Relaxed surfaces of MoO2 (P21/c)

Miller indices refer to the conventional cell with roughly a = 5.6 Å, b = 4.9 Å, c = 5.6 Å, beta = 120.9°. A slab's termination, or an adsorbate's site, needn't be the most stable one. Unless it was free, the lattice is the bulk crystal's, which may come from another functional.

A (011) slab with H added as an adsorbate (HMo24O48), relaxed in RPBE with the first 44 atoms held:
73
Lattice="2.9081 6.9544 0 -8.371 6.9544 0 0 0 24.6659" pbc="T T F"
O -7.912 7.234 5.772
O -2.273 7.234 5.772
O -5.077 6.975 6.068
O 0.562 6.975 6.068
O -3.626 4.906 7.202
O 2.014 4.906 7.202
O -0.922 5.12 7.183
Mo -6.626 7.19 7.172
Mo -0.986 7.19 7.172
O -6.452 9.2 7.217
O -0.813 9.2 7.217
O -3.653 12.074 7.183
O -0.884 2.011 7.303
Mo -3.532 6.901 7.287
Mo 2.107 6.901 7.287
O -3.615 8.966 7.303
Mo 0.346 3.588 7.366
Mo -2.385 10.543 7.366
Mo -2.106 3.557 7.51
Mo -4.837 10.512 7.51
O -5.049 7.053 8.717
O 0.591 7.053 8.717
O -7.812 7.039 8.812
O -2.173 7.039 8.812
O 0.541 3.632 9.23
O -2.191 10.586 9.23
O -2.173 3.614 9.394
O -4.905 10.568 9.394
Mo -5.136 7.104 10.723
Mo 0.504 7.104 10.723
O -6.422 8.647 10.741
O -0.782 8.647 10.741
O -0.816 1.527 10.792
Mo -0.657 3.546 10.83
Mo -3.776 3.669 10.758
O -6.383 5.523 10.847
O -0.743 5.523 10.847
O -3.617 5.688 10.796
O 2.022 5.688 10.796
O -3.548 8.481 10.792
Mo -3.388 10.501 10.83
Mo -6.508 10.623 10.758
Mo -7.669 7.066 10.864
Mo -2.029 7.066 10.864
O -2.264 3.602 12.2
O -4.998 10.564 12.197
O 0.667 3.577 12.354
O -2.068 10.536 12.354
O -4.98 7.119 12.735
O 0.647 7.123 12.745
O -7.741 7.103 12.908
O -2.1 7.096 12.878
Mo -2.331 3.628 14.082
Mo -5.057 10.598 14.083
Mo 0.836 3.595 14.217
Mo -1.896 10.555 14.216
O -3.573 5.172 14.314
O 2.061 5.188 14.312
Mo -3.674 7.186 14.342
Mo 1.904 7.184 14.319
O -0.819 2.276 14.396
O -0.714 4.944 14.374
Mo -6.139 7.014 14.351
Mo -0.582 6.989 14.38
O -6.258 9.021 14.381
O -0.625 9.027 14.38
O -3.56 9.251 14.372
O -3.445 11.92 14.383
O -2.12 7.127 15.552
O -7.77 7.126 15.679
O 0.698 7.031 15.848
O -4.906 7.075 15.854
H -7.812 7.038 16.643
